Relaxed point defects in Zn3BeSe4 (P-43m)

Each is one defect in a periodic cell, named by the atoms that it adds and removes. Nearby atoms may have rearranged, and its site needn't be the most stable one. Unless it was free, the lattice is the bulk crystal's, which may come from another functional.

Ag in place of one Zn atom (AgBe6Se24Zn17, charge +1, atomic moments summing to 1.4 μB), relaxed in r2SCAN:
48
Lattice="-5.5405 -5.5405 5.5405 -5.5405 5.5405 5.5405 -5.5405 0 -11.0809" pbc="T T T"
Se -6.909 1.228 -6.771
Zn -8.323 -2.766 -5.557
Be -11.043 0.035 -5.57
Be -5.523 -0.035 -5.504
Zn -8.304 2.792 -5.515
Se -9.757 -4.337 -4.34
Se -6.881 -1.325 -4.207
Se -9.76 1.318 -4.218
Se -4.232 1.31 -4.215
Ag -10.995 -2.783 -2.752
Zn -13.853 0.023 -2.767
Zn -8.303 0.019 -2.756
Zn -2.769 -0.009 -2.776
Zn -11.081 2.777 -2.765
Zn -5.538 2.769 -2.762
Zn -5.549 -2.76 -2.729
Se -4.223 -1.305 -1.306
Se -12.397 1.326 -1.309
Se -6.846 1.317 -1.295
Se -9.771 4.219 -1.299
Se -9.765 -1.196 -1.195
Zn -8.319 -2.772 0.023
Be -5.536 -0.007 -0.003
Zn -8.306 2.771 0.012
Be -11.104 0.075 0.066
Se -12.384 -1.303 1.333
Se -6.856 -1.296 1.317
Se -4.214 1.304 1.296
Se -6.849 4.23 1.311
Se -9.769 1.356 1.355
Zn -5.542 -2.766 2.748
Zn -2.75 -0.024 2.719
Zn -5.532 2.756 2.727
Zn -13.87 -0.011 2.784
Zn -8.316 0.009 2.773
Se -6.835 -4.238 4.203
Se -9.764 -1.311 4.235
Se -4.219 -1.301 4.211
Se -12.418 1.317 4.235
Se -6.845 1.319 4.221
Se -4.205 4.181 4.184
Zn -8.295 -2.799 5.506
Be -11.092 0.002 5.541
Zn -8.314 2.766 5.527
Be -5.537 5.476 5.469
Se -6.885 -1.247 6.777
Se -9.77 1.314 6.841
Se -6.839 4.207 6.827

Ag in place of one Zn atom (AgBe6Se24Zn17, charge +3, atomic moments summing to 1.4 μB), relaxed in r2SCAN:
48
Lattice="-5.5405 -5.5405 5.5405 -5.5405 5.5405 5.5405 -5.5405 0 -11.0809" pbc="T T T"
Zn -8.268 -0.008 -8.35
Se -6.858 1.229 -6.748
Zn -8.321 -2.744 -5.573
Be -5.504 -0.055 -5.472
Zn -8.298 2.794 -5.513
Se -9.77 -4.316 -4.34
Se -6.875 -1.338 -4.205
Se -9.749 1.323 -4.222
Se -4.244 1.316 -4.201
Ag -11.054 -2.771 -2.765
Zn -13.842 0.006 -2.772
Zn -8.305 0.013 -2.765
Zn -2.772 -0.013 -2.776
Zn -11.081 2.77 -2.773
Zn -5.545 -2.77 -2.715
Zn -5.541 2.777 -2.74
Se -4.224 -1.301 -1.304
Se -12.408 1.326 -1.314
Se -6.85 1.304 -1.293
Se -9.776 4.212 -1.29
Se -9.781 -1.212 -1.193
Zn -8.319 -2.797 0.04
Be -5.53 -0.009 -0.002
Zn -8.3 2.762 0.014
Be -11.137 0.08 0.072
Se -12.4 -1.295 1.342
Se -6.85 -1.296 1.312
Se -9.779 1.344 1.335
Se -4.207 1.305 1.302
Se -6.847 4.233 1.314
Zn -5.527 -2.781 2.734
Zn -5.529 2.757 2.716
Zn -13.892 -0.012 2.81
Zn -8.31 0.011 2.768
Se -6.837 -4.228 4.199
Se -9.761 -1.295 4.237
Se -4.223 -1.297 4.195
Se -12.412 1.311 4.237
Se -6.836 1.331 4.215
Se -4.21 4.199 4.202
Zn -8.297 -2.802 5.498
Be -11.09 -0.01 5.543
Be -5.476 0.064 5.478
Zn -8.321 2.753 5.521
Be -5.579 5.477 5.465
Se -6.838 -1.225 6.744
Se -9.763 1.292 6.832
Se -6.849 4.213 6.83

Ag in place of one Zn atom (AgBe6Se24Zn17, charge +2, atomic moments summing to 2.1 μB), relaxed in r2SCAN:
48
Lattice="-5.5405 -5.5405 5.5405 -5.5405 5.5405 5.5405 -5.5405 0 -11.0809" pbc="T T T"
Se -9.756 4.21 -6.864
Se -6.912 1.228 -6.759
Zn -8.299 -2.752 -5.578
Be -5.511 -0.033 -5.491
Zn -8.322 2.788 -5.504
Se -9.716 -4.308 -4.32
Se -6.868 -1.331 -4.215
Se -9.765 1.309 -4.213
Se -4.239 1.315 -4.203
Ag -11.078 -2.774 -2.765
Zn -8.287 0.018 -2.77
Zn -2.768 -0.016 -2.772
Zn -11.077 2.78 -2.769
Zn -5.544 2.772 -2.751
Zn -5.534 -2.76 -2.737
Se -4.22 -1.304 -1.306
Se -12.393 1.313 -1.324
Se -6.85 1.313 -1.295
Se -9.776 4.222 -1.295
Se -9.725 -1.236 -1.204
Zn -8.294 -2.813 0.042
Be -5.536 -0.007 -0.006
Be -11.118 0.05 0.049
Zn -8.306 2.772 0.009
Se -12.403 -1.298 1.333
Se -6.851 -1.303 1.313
Se -9.77 1.333 1.327
Se -4.229 1.309 1.303
Se -6.852 4.234 1.311
Zn -5.527 -2.777 2.743
Zn -2.759 -0.014 2.715
Zn -5.539 2.773 2.736
Zn -13.86 -0.009 2.825
Zn -8.308 0.007 2.77
Se -6.839 -4.223 4.203
Se -9.765 -1.304 4.228
Se -4.219 -1.302 4.207
Se -12.386 1.313 4.237
Se -6.843 1.329 4.216
Zn -8.323 -2.811 5.497
Be -11.083 -0.009 5.545
Be -5.498 0.044 5.494
Zn -8.31 2.769 5.527
Be -5.571 5.507 5.492
Se -6.892 -1.242 6.749
Se -9.763 1.307 6.833
Se -6.841 4.219 6.837
Zn -8.324 0.015 8.313

Ag in place of one Zn atom (AgBe12Se48Zn35, atomic moments summing to 0.7 μB), relaxed in r2SCAN:
96
Lattice="5.5405 11.0809 5.5405 5.5405 5.5405 -11.0809 -5.5405 11.0809 -5.5405" pbc="T T T"
Zn 2.756 16.611 -13.858
Se 1.312 15.297 -12.39
Se 4.201 17.932 -12.391
Zn 2.795 8.326 -11.096
Be 0.009 11.071 -11.081
Zn 2.769 13.845 -11.083
Be 5.52 16.618 -11.08
Zn 2.749 19.401 -11.069
Be 0.012 16.567 -11.024
Se 4.21 9.856 -9.858
Se 1.315 12.388 -9.765
Se 6.836 12.4 -9.775
Se 4.213 15.31 -9.76
Se 6.835 17.931 -9.772
Se 4.227 20.854 -9.759
Se -1.318 15.274 -9.731
Se 1.315 17.926 -9.75
Zn 2.801 5.539 -8.31
Zn 0.023 8.305 -8.315
Ag 5.546 8.301 -8.308
Zn 2.802 11.089 -8.313
Zn 8.273 11.084 -8.302
Zn 0.003 13.831 -8.288
Zn 5.528 13.85 -8.305
Zn 2.766 16.62 -8.286
Zn 5.533 19.393 -8.308
Zn 2.769 22.163 -8.304
Zn 5.544 24.925 -8.32
Se 1.34 9.763 -6.858
Se 6.855 15.308 -6.858
Se 1.31 20.843 -6.852
Se 6.855 20.853 -6.868
Se 4.239 23.469 -6.851
Se 4.232 6.749 -6.752
Se -1.314 12.378 -6.846
Se 4.232 12.4 -6.829
Se 1.305 15.298 -6.838
Se 4.242 17.926 -6.841
Se 6.863 9.857 -6.746
Be 0.009 5.544 -5.537
Zn 2.806 8.314 -5.54
Be 0.014 11.073 -5.545
Be 5.551 11.126 -5.482
Zn -2.797 13.842 -5.538
Zn 2.767 13.849 -5.525
Zn 8.307 13.846 -5.543
Be -0.017 16.604 -5.533
Be 5.559 16.617 -5.528
Zn 2.769 19.383 -5.545
Zn 2.775 24.924 -5.544
Se -4.222 12.28 -4.321
Se 1.324 6.859 -4.231
Se -1.304 9.766 -4.246
Se 4.227 9.782 -4.207
Se 1.3 12.396 -4.22
Se 6.855 12.434 -4.183
Se -1.345 15.302 -4.22
Se 4.229 15.316 -4.217
Se 9.773 15.299 -4.24
Se 1.304 17.921 -4.24
Se 6.885 17.937 -4.228
Se 4.238 20.837 -4.233
Zn 2.762 5.535 -2.764
Zn 0.006 8.327 -2.794
Zn 5.529 8.302 -2.763
Zn 2.758 11.088 -2.759
Zn -0.027 13.847 -2.763
Zn 2.762 16.622 -2.767
Zn -0.009 19.375 -2.794
Zn 2.781 22.155 -2.788
Zn 5.533 13.874 -2.739
Se -1.314 6.884 -1.353
Se 1.321 20.812 -1.36
Se 1.302 4.227 -1.318
Se 4.219 6.845 -1.304
Se 1.301 9.776 -1.314
Se 4.227 12.395 -1.3
Se 1.306 15.302 -1.316
Se 6.863 15.318 -1.3
Se -1.316 17.929 -1.316
Se 4.242 17.93 -1.319
Be 0.003 22.106 -0.058
Be -0.016 5.58 -0.043
Zn 2.757 8.307 -0.004
Be 5.543 11.074 0
Zn 2.759 13.846 0.004
Be -0.004 16.614 -0.002
Zn 2.78 19.385 -0.016
Se 4.222 9.763 1.299
Se 6.856 12.388 1.305
Se 4.233 15.306 1.304
Se 1.314 17.932 1.297
Zn 2.763 11.077 2.755
Zn 5.537 13.841 2.762
Zn 2.773 16.622 2.756
Se 4.226 12.379 4.214

Cu in place of one Be atom (Be5CuSe24Zn18, charge +1, atomic moments summing to 1.5 μB), relaxed in r2SCAN:
48
Lattice="-5.5405 -5.5405 5.5405 -5.5405 5.5405 5.5405 -5.5405 0 -11.0809" pbc="T T T"
Se -6.851 1.301 -6.865
Zn -8.287 -2.759 -5.554
Be -5.544 0.002 -5.548
Zn -8.271 2.752 -5.531
Se -9.717 -4.172 -4.165
Se -6.858 -1.3 -4.229
Se -9.776 1.337 -4.239
Se -4.238 1.323 -4.244
Zn -5.544 -2.763 -2.776
Zn -13.795 -0.005 -2.822
Zn -8.312 0.023 -2.776
Zn -2.808 -0.019 -2.804
Zn -11.088 -2.75 -2.745
Zn -11.062 2.764 -2.746
Se -15.207 -1.365 -1.406
Se -9.765 -1.289 -1.311
Se -4.237 -1.312 -1.314
Se -12.399 1.307 -1.315
Se -6.847 1.318 -1.315
Se -9.764 4.232 -1.306
Zn -8.315 -2.753 -0.002
Be -11.081 0.012 0.007
Be -5.543 0.007 -0.006
Zn -8.309 2.762 -0.001
Se -12.388 -1.306 1.313
Se -6.859 -1.297 1.314
Se -9.774 1.319 1.315
Se -4.225 1.306 1.305
Se -6.854 4.237 1.308
Se -1.416 -1.352 1.407
Zn -5.532 -2.756 2.749
Zn -5.551 2.758 2.733
Zn -11.079 -2.762 2.773
Zn -13.817 -0.019 2.801
Zn -8.31 0.022 2.774
Zn -2.83 0.002 2.818
Se -6.922 -4.173 4.175
Se -9.773 -1.292 4.226
Se -12.39 1.326 4.241
Se -6.844 1.339 4.234
Se -4.253 -1.325 4.253
Zn -8.341 -2.75 5.545
Be -11.082 0.008 5.543
Be -5.543 0.008 5.541
Zn -8.339 2.758 5.523
Cu -5.537 5.47 5.533
Se -6.829 -1.322 6.828
Se -9.77 1.306 6.865

Cu in place of one Be atom (Be11CuSe48Zn36, charge -1), relaxed in r2SCAN:
96
Lattice="5.5405 11.0809 5.5405 5.5405 5.5405 -11.0809 -5.5405 11.0809 -5.5405" pbc="T T T"
Zn 2.782 16.649 -13.837
Se 1.31 15.304 -12.405
Zn 2.764 13.846 -11.097
Be -0.004 16.607 -11.089
Zn 2.774 19.39 -11.085
Cu 5.547 27.682 -11.072
Se 4.23 9.746 -9.77
Se 1.312 12.385 -9.777
Se -1.32 15.3 -9.767
Se 4.229 15.295 -9.774
Se 1.313 17.927 -9.778
Se 4.225 20.852 -9.769
Zn 5.577 8.313 -8.296
Zn 2.777 11.069 -8.326
Zn -0.012 13.835 -8.311
Zn 5.55 13.843 -8.311
Zn 2.777 16.615 -8.325
Zn -0.004 19.378 -8.314
Zn 5.543 19.387 -8.325
Zn 2.759 22.151 -8.303
Zn 5.507 24.912 -8.297
Se 4.231 6.842 -6.861
Se 1.313 9.761 -6.86
Se -1.319 12.383 -6.851
Se 4.231 12.381 -6.856
Se 1.321 15.295 -6.87
Se 6.864 15.292 -6.856
Se 4.245 17.916 -6.867
Se 6.838 20.858 -6.868
Se 6.857 9.789 -6.828
Se 1.305 20.832 -6.85
Se 4.216 23.444 -6.83
Zn 2.77 8.294 -5.554
Be 0.019 16.608 -5.553
Zn 2.785 19.376 -5.557
Zn 8.306 19.389 -5.578
Be -0.009 11.066 -5.543
Be 5.529 11.068 -5.522
Zn 2.772 13.838 -5.549
Zn 8.297 13.825 -5.508
Zn -2.756 13.853 -5.505
Be 5.558 16.602 -5.545
Be 5.54 22.143 -5.546
Se 1.331 17.906 -4.261
Se 4.253 20.825 -4.252
Se 1.304 6.844 -4.23
Se -1.325 9.764 -4.229
Se 4.212 9.754 -4.22
Se 1.306 12.388 -4.231
Se 6.823 12.366 -4.212
Se -4.153 12.457 -4.154
Se -1.286 15.327 -4.226
Se 4.232 15.291 -4.236
Se 6.87 17.914 -4.239
Se 9.688 15.223 -4.149
Zn 2.754 5.529 -2.764
Zn -0.015 8.305 -2.777
Zn 2.755 11.076 -2.764
Zn -0.001 13.849 -2.769
Zn 5.525 13.836 -2.757
Zn -2.757 16.625 -2.76
Zn 2.778 16.611 -2.781
Zn 0.037 19.364 -2.785
Zn 5.556 19.368 -2.787
Zn 2.791 22.119 -2.785
Zn 8.294 16.579 -2.75
Se 1.39 20.765 -1.392
Se 1.312 4.208 -1.31
Se -1.313 6.837 -1.315
Se 4.23 6.84 -1.315
Se 1.307 9.755 -1.313
Se -1.289 12.394 -1.292
Se 4.216 12.375 -1.299
Se 1.312 15.313 -1.317
Se 6.828 15.285 -1.286
Se -1.306 17.938 -1.309
Se 4.252 17.905 -1.326
Be -0.001 5.516 0
Zn 2.774 8.302 0.002
Be 0.002 11.073 0.002
Be 5.538 11.062 0.016
Zn 2.758 13.847 -0.002
Zn 8.294 13.827 0.015
Be 0.002 16.627 0.003
Be 5.533 16.603 0
Zn 2.783 19.372 -0.034
Se 1.313 6.837 1.309
Se 4.231 9.747 1.319
Se 1.298 12.384 1.294
Se 6.844 12.373 1.328
Se 4.214 15.316 1.297
Se 1.309 17.943 1.308
Zn 2.768 11.091 2.757
Zn 5.507 13.849 2.766
Zn 2.757 16.62 2.756
Se 4.161 12.443 4.157

Sb in place of one Se atom (Be6SbSe23Zn18, charge +3, atomic moments summing to 1.1 μB), loosely relaxed in r2SCAN:
48
Lattice="-5.5405 -5.5405 5.5405 -5.5405 5.5405 5.5405 -5.5405 0 -11.0809" pbc="T T T"
Se -6.836 1.297 -6.856
Zn -8.077 -2.529 -5.734
Be -5.5 0.04 -5.521
Be -11.072 0.063 -5.535
Zn -8.302 2.717 -5.5
Sb -10.259 -3.983 -4.723
Se -6.803 -1.262 -4.19
Se -9.746 1.291 -4.214
Se -4.223 1.366 -4.231
Zn -2.972 -0.214 -2.964
Zn -11.029 2.712 -2.766
Zn -8.288 0.032 -2.746
Zn -13.875 0.055 -2.724
Zn -5.537 2.777 -2.743
Zn -11.28 -2.523 -2.554
Se -9.731 -1.269 -1.274
Se -4.224 -1.317 -1.278
Se -12.375 1.298 -1.286
Se -6.843 1.332 -1.303
Se -9.79 4.235 -1.316
Zn -8.293 -2.748 0.021
Be -5.56 0.008 -0.01
Zn -8.302 2.762 0.008
Be -11.04 0.039 0.053
Se -12.389 -1.314 1.283
Se -6.855 -1.296 1.319
Se -9.74 1.327 1.331
Se -4.22 1.293 1.282
Se -6.822 4.234 1.316
Zn -5.486 -2.704 2.699
Zn -2.741 0.058 2.72
Zn -5.568 2.688 2.714
Zn -8.303 0.004 2.776
Zn -11.039 2.763 2.761
Zn -13.52 -0.306 3.091
Se -9.764 -1.298 4.224
Se -4.227 -1.241 4.2
Se -6.848 1.311 4.229
Se -4.185 4.111 4.173
Se -12.348 1.362 4.272
Se -6.615 -4.154 4.461
Be -5.791 4.991 5.293
Zn -8.362 2.683 5.513
Zn -8.385 -2.714 5.59
Be -11.053 0.01 5.555
Se -6.886 -1.237 6.841
Se -9.778 1.293 6.885
Se -6.908 4.107 6.898

Sb in place of one Se atom (Be6SbSe23Zn18, charge +2, atomic moments summing to 1.7 μB), loosely relaxed in r2SCAN:
48
Lattice="-5.5405 -5.5405 5.5405 -5.5405 5.5405 5.5405 -5.5405 0 -11.0809" pbc="T T T"
Se -6.87 1.296 -6.85
Zn -8.121 -2.577 -5.691
Be -11.077 0.017 -5.534
Be -5.514 0.037 -5.53
Zn -8.34 2.756 -5.517
Sb -9.805 -4.27 -4.277
Se -6.809 -1.271 -4.195
Se -9.761 1.292 -4.221
Se -4.228 1.342 -4.238
Zn -8.292 0.032 -2.752
Zn -2.819 -0.035 -2.818
Zn -11.054 2.757 -2.8
Zn -11.229 -2.589 -2.589
Se -9.733 -1.276 -1.275
Se -4.22 -1.307 -1.301
Se -12.382 1.3 -1.321
Se -6.84 1.329 -1.31
Se -9.789 4.227 -1.312
Zn -8.289 -2.753 0.036
Be -11.056 0.036 0.03
Be -5.548 -0.003 -0.004
Zn -8.286 2.765 0.008
Se -12.382 -1.32 1.286
Se -6.839 -1.301 1.325
Se -9.755 1.333 1.32
Se -4.234 1.302 1.303
Se -6.846 4.234 1.314
Zn -5.54 -2.786 2.735
Zn -2.794 0.014 2.749
Zn -5.575 2.723 2.727
Zn -11.059 -2.765 2.794
Zn -8.305 0 2.768
Zn -11.041 2.775 2.779
Zn -13.658 -0.143 2.949
Se -6.888 -4.226 4.191
Se -9.758 -1.301 4.229
Se -4.256 -1.317 4.219
Se -6.844 1.306 4.233
Se -4.23 4.2 4.2
Se -12.353 1.349 4.271
Be -5.786 5.311 5.302
Zn -8.35 -2.786 5.531
Zn -8.343 2.724 5.502
Be -11.056 -0.015 5.557
Se -6.864 -1.318 6.826
Se -9.763 1.3 6.856
Se -6.887 4.198 6.859
Zn -8.32 0.009 8.3

Sb in place of one Se atom (Be12SbSe47Zn36, charge -1), relaxed in r2SCAN:
96
Lattice="5.5405 11.0809 5.5405 5.5405 5.5405 -11.0809 -5.5405 11.0809 -5.5405" pbc="T T T"
Zn 2.764 11.087 -13.853
Zn 0.007 13.876 -13.837
Zn 2.799 16.626 -13.811
Se 4.221 12.397 -12.398
Se 1.316 15.291 -12.351
Se 4.268 17.933 -12.351
Zn 2.798 8.319 -11.072
Be 5.533 11.088 -11.085
Zn 2.764 13.84 -11.073
Be -0.007 16.615 -11.077
Be 5.553 16.623 -11.066
Zn 2.774 19.398 -11.1
Be 5.545 22.175 -11.074
Se 4.202 9.816 -9.76
Se 1.307 12.388 -9.778
Se 6.851 12.398 -9.768
Se -1.316 15.302 -9.769
Se 4.232 15.307 -9.765
Se 1.319 17.939 -9.776
Se 6.851 17.936 -9.769
Se 4.23 20.859 -9.766
Se 6.854 23.492 -9.765
Zn 2.798 5.555 -8.3
Zn 5.54 8.35 -8.275
Zn -2.761 11.096 -8.28
Zn 2.746 11.091 -8.306
Zn 8.307 11.077 -8.312
Zn 0.012 13.849 -8.328
Zn 5.531 13.845 -8.304
Zn 2.78 16.627 -8.322
Zn 8.291 16.615 -8.326
Zn 0.008 19.392 -8.318
Zn 5.545 19.398 -8.315
Zn 2.773 22.166 -8.306
Se 1.31 9.763 -6.855
Se -1.267 12.404 -6.87
Se 1.327 15.314 -6.864
Se 6.846 15.299 -6.851
Se 4.242 17.935 -6.856
Se 6.855 20.849 -6.855
Se 1.315 20.855 -6.852
Se 4.228 23.476 -6.851
Se 4.209 6.863 -6.809
Se 6.847 9.818 -6.808
Se 4.22 12.398 -6.84
Be 11.017 16.548 -5.601
Zn -2.759 8.34 -5.527
Zn 2.752 8.308 -5.528
Be 0.002 11.073 -5.542
Be 5.534 11.094 -5.511
Zn 8.287 13.825 -5.53
Zn -2.735 13.891 -5.541
Zn 2.761 13.853 -5.531
Be 0.026 16.634 -5.545
Be 5.55 16.619 -5.536
Zn 2.792 19.404 -5.549
Be 5.541 22.158 -5.543
Se 1.301 6.849 -4.232
Se -1.275 9.754 -4.218
Se 4.216 9.772 -4.212
Sb -4.241 12.387 -4.24
Se 1.304 12.399 -4.221
Se 6.83 12.397 -4.199
Se 4.226 15.315 -4.222
Se 9.726 15.267 -4.229
Se -1.269 15.358 -4.231
Se 1.341 17.936 -4.249
Se 6.864 17.933 -4.229
Se 4.232 20.856 -4.226
Zn 2.773 5.55 -2.792
Zn 0.004 8.3 -2.774
Zn 2.759 11.088 -2.76
Zn -0.02 13.856 -2.766
Zn 2.772 16.626 -2.762
Zn 0.01 19.365 -2.794
Zn 5.543 19.385 -2.776
Zn 0.008 2.779 -2.741
Zn 5.53 13.865 -2.747
Se 1.309 20.809 -1.353
Se 1.318 4.277 -1.337
Se 4.239 6.857 -1.319
Se 1.314 9.768 -1.309
Se 4.223 12.396 -1.297
Se 1.312 15.318 -1.308
Se 6.852 15.316 -1.307
Se -1.312 17.933 -1.312
Se 4.228 17.937 -1.308
Zn 2.773 8.305 -0.008
Be 5.541 11.078 0.013
Zn 8.3 13.844 0.005
Zn 2.764 13.858 0.007
Be 5.535 16.619 0.004
Se 4.226 9.759 1.309
Se 6.85 12.392 1.325
Se 4.224 15.309 1.318
Se 4.19 12.382 4.191

Sb in place of one Se atom (Be12SbSe47Zn36, charge +1, atomic moments summing to 1.2 μB), relaxed in r2SCAN:
96
Lattice="5.5405 11.0809 5.5405 5.5405 5.5405 -11.0809 -5.5405 11.0809 -5.5405" pbc="T T T"
Zn 2.767 11.079 -13.846
Zn 2.923 16.626 -13.694
Se 4.234 12.387 -12.384
Se 1.31 15.325 -12.401
Se 4.237 23.481 -12.382
Se 4.3 17.987 -12.32
Be 0 11.087 -11.076
Be 5.55 11.087 -11.068
Zn 2.784 13.854 -11.072
Be 0.009 16.632 -11.065
Be 5.55 22.168 -11.069
Be 5.57 16.619 -11.049
Zn 2.776 19.409 -11.029
Se 4.23 9.758 -9.765
Se 1.314 12.4 -9.767
Se 6.848 12.403 -9.772
Se -1.313 15.312 -9.77
Se 4.227 15.318 -9.767
Se 1.31 17.938 -9.759
Se 6.849 17.949 -9.769
Se 6.858 23.483 -9.759
Se 4.234 20.873 -9.746
Zn 2.762 11.1 -8.29
Zn 5.523 13.849 -8.307
Zn 0.016 13.874 -8.315
Zn 2.781 16.631 -8.307
Zn 8.27 16.606 -8.344
Zn 5.544 19.396 -8.301
Zn 2.765 22.176 -8.292
Zn 5.524 24.928 -8.322
Zn 5.486 8.465 -8.138
Se 1.309 9.768 -6.852
Se -1.311 12.387 -6.854
Se 1.323 15.313 -6.854
Se 6.835 15.305 -6.86
Se 4.238 17.937 -6.852
Se 9.709 17.927 -6.908
Se 4.223 6.848 -6.849
Se 6.89 9.835 -6.788
Se 4.23 12.392 -6.841
Se 1.311 20.853 -6.85
Se 6.853 20.86 -6.843
Se 4.232 23.487 -6.839
Be 10.942 16.52 -5.67
Zn 8.264 13.824 -5.552
Zn -2.601 14.004 -5.594
Zn 2.787 19.406 -5.555
Zn 8.292 19.377 -5.551
Be 0.001 5.545 -5.534
Zn 2.762 8.332 -5.519
Be 0.015 11.089 -5.529
Be 5.526 11.108 -5.496
Zn 2.774 13.856 -5.536
Be 0.042 16.649 -5.55
Be 5.536 16.618 -5.541
Sb -4.265 12.358 -4.264
Se 1.31 6.858 -4.22
Se -1.325 9.786 -4.226
Se 4.223 9.773 -4.213
Se 1.317 12.398 -4.228
Se 6.837 12.402 -4.2
Se 4.227 15.314 -4.226
Se 9.717 15.278 -4.239
Se -1.249 15.375 -4.19
Se 1.339 17.945 -4.24
Se 6.842 17.939 -4.23
Se 4.229 20.863 -4.228
Zn 2.787 5.56 -2.773
Zn 0.004 8.314 -2.752
Zn 5.54 8.315 -2.762
Zn 2.77 11.092 -2.755
Zn 0.051 13.87 -2.762
Zn 5.523 13.865 -2.753
Zn 2.786 16.637 -2.77
Zn 8.285 16.617 -2.785
Zn -0.011 19.368 -2.81
Zn 5.532 19.393 -2.778
Zn 2.748 22.16 -2.787
Se 1.298 20.822 -1.355
Se 1.312 4.218 -1.309
Se 4.237 6.851 -1.307
Se 1.313 9.776 -1.309
Se 4.227 12.398 -1.3
Se 1.333 15.333 -1.301
Se 6.847 15.319 -1.305
Se 4.237 17.947 -1.3
Zn 2.773 8.309 -0.011
Be 5.535 11.076 -0.001
Zn 2.777 13.856 0.01
Zn 8.298 13.851 0.002
Zn 2.753 19.389 -0.009
Se 4.219 9.767 1.303
Se 6.844 12.396 1.307
Se 4.232 15.321 1.319
Zn 2.775 5.589 2.776
Zn 5.523 13.836 2.757

Sb in place of one Se atom (Be12SbSe47Zn36, atomic moments summing to 0.6 μB), loosely relaxed in r2SCAN:
96
Lattice="5.5405 11.0809 5.5405 5.5405 5.5405 -11.0809 -5.5405 11.0809 -5.5405" pbc="T T T"
Sb 1.292 17.888 -15.314
Zn 2.766 11.085 -13.851
Zn 0.007 13.849 -13.85
Se 1.327 15.29 -12.379
Se 4.235 23.476 -12.384
Be 5.53 11.107 -11.081
Zn 2.768 13.84 -11.064
Be 0.026 16.621 -11.094
Be 5.561 16.61 -11.057
Zn 2.782 19.389 -11.092
Be 5.544 22.162 -11.071
Se 4.186 9.828 -9.784
Se 1.283 12.401 -9.758
Se 6.854 12.395 -9.762
Se -1.306 15.31 -9.783
Se 4.233 15.3 -9.759
Se 1.316 17.94 -9.776
Se 6.851 17.937 -9.768
Se 4.226 20.853 -9.767
Zn 5.545 8.477 -8.295
Zn 2.745 11.113 -8.298
Zn 8.314 11.098 -8.29
Zn -0.026 13.85 -8.298
Zn 5.53 13.84 -8.3
Zn 2.768 16.616 -8.32
Zn 8.287 16.611 -8.331
Zn 5.531 19.391 -8.311
Zn 2.764 22.157 -8.313
Se 4.269 6.868 -6.889
Se 1.309 9.775 -6.856
Se 1.314 15.299 -6.858
Se 6.847 15.296 -6.853
Se 4.231 17.924 -6.857
Se 1.311 20.845 -6.856
Se 6.848 20.853 -6.856
Se 4.23 23.467 -6.858
Se 6.866 9.83 -6.796
Se -1.34 12.394 -6.817
Se 4.223 12.392 -6.835
Zn 2.789 8.315 -5.571
Zn 2.783 19.393 -5.551
Zn 8.317 19.39 -5.555
Zn 2.774 24.926 -5.554
Be 0.014 5.535 -5.548
Be 0.003 11.065 -5.514
Be 5.529 11.097 -5.503
Zn 2.759 13.845 -5.529
Zn 8.281 13.821 -5.537
Zn -2.708 14.013 -5.55
Be 0.037 16.632 -5.544
Be 5.541 16.609 -5.543
Be 5.534 22.159 -5.539
Se 1.343 6.844 -4.252
Se -1.267 9.721 -4.221
Se 4.22 9.766 -4.221
Se 1.305 12.394 -4.214
Se 6.835 12.393 -4.204
Se 4.226 15.302 -4.229
Se 9.731 15.262 -4.239
Se -1.258 15.365 -4.192
Se 1.34 17.927 -4.242
Se 6.853 17.933 -4.242
Se 4.225 20.856 -4.224
Zn 2.797 5.55 -2.791
Zn 0.04 8.279 -2.772
Zn 5.536 8.306 -2.771
Zn 2.766 11.079 -2.76
Zn 5.529 13.852 -2.757
Zn 2.779 16.616 -2.766
Zn 8.323 16.627 -2.791
Zn 0.007 19.359 -2.799
Zn 5.543 19.388 -2.78
Zn 2.751 22.163 -2.765
Zn -2.685 11.051 -2.732
Zn 0.005 13.847 -2.737
Se 1.31 20.798 -1.356
Se 1.298 4.26 -1.335
Se 4.242 6.845 -1.306
Se -1.314 6.862 -1.315
Se 1.32 9.759 -1.307
Se -1.265 12.378 -1.264
Se 4.225 12.389 -1.303
Se 1.32 15.317 -1.302
Se 6.864 15.313 -1.324
Se 4.24 17.927 -1.316
Zn 2.775 8.302 0.001
Be 5.538 11.07 0.002
Zn 2.774 13.853 0.009
Zn 2.779 19.386 -0.006
Se 4.228 9.756 1.311
Se 6.848 12.395 1.304
Se 4.231 15.32 1.309
Se 1.317 17.938 1.31
Zn 5.528 13.842 2.764
Se 4.191 12.378 4.186
Be 5.456 10.979 5.443

Si in place of one Se atom (Be6Se23SiZn18, charge +4), relaxed in r2SCAN:
48
Lattice="-5.5405 -5.5405 5.5405 -5.5405 5.5405 5.5405 -5.5405 0 -11.0809" pbc="T T T"
Se -6.885 1.278 -6.879
Zn -8.07 -2.373 -5.748
Be -5.57 0.076 -5.476
Zn -8.365 2.583 -5.513
Se -9.824 1.268 -4.168
Se -4.274 1.378 -4.231
Se -6.821 -1.241 -4.146
Zn -10.957 2.954 -2.948
Zn -2.874 0.019 -2.777
Zn -5.518 -2.749 -2.732
Zn -8.308 0.037 -2.722
Zn -5.394 2.618 -2.537
Zn -11.367 -2.454 -2.438
Se -4.268 -1.276 -1.292
Se -12.458 1.271 -1.275
Se -9.853 4.232 -1.257
Se -6.836 -4.14 -1.233
Se -9.74 -1.256 -1.241
Se -15.281 -1.226 -1.219
Se -6.91 1.331 -1.249
Be -5.586 -0.008 0.023
Zn -8.31 -2.726 0.089
Be -10.958 0.072 0.057
Zn -8.336 2.78 0.066
Si -14.138 0.349 0.305
Se -1.413 -1.288 1.325
Se -12.504 -1.235 1.252
Se -4.268 1.327 1.297
Se -6.904 4.292 1.335
Se -6.87 -1.28 1.358
Se -9.771 1.35 1.382
Zn -5.773 2.621 2.597
Zn -5.587 -2.771 2.749
Zn -8.303 0.017 2.804
Zn -2.892 0.031 2.766
Zn -13.604 -0.229 3.197
Se -6.931 -4.183 4.198
Se -4.303 -1.314 4.236
Se -9.794 -1.254 4.25
Se -6.867 1.344 4.282
Be -6 5.275 5.225
Zn -8.391 -2.77 5.537
Zn -8.397 2.769 5.509
Be -11.098 0.024 5.578
Be -5.569 0.02 5.554
Se -6.849 -1.363 6.819
Se -9.814 1.347 6.856
Zn -8.342 -0.001 8.11
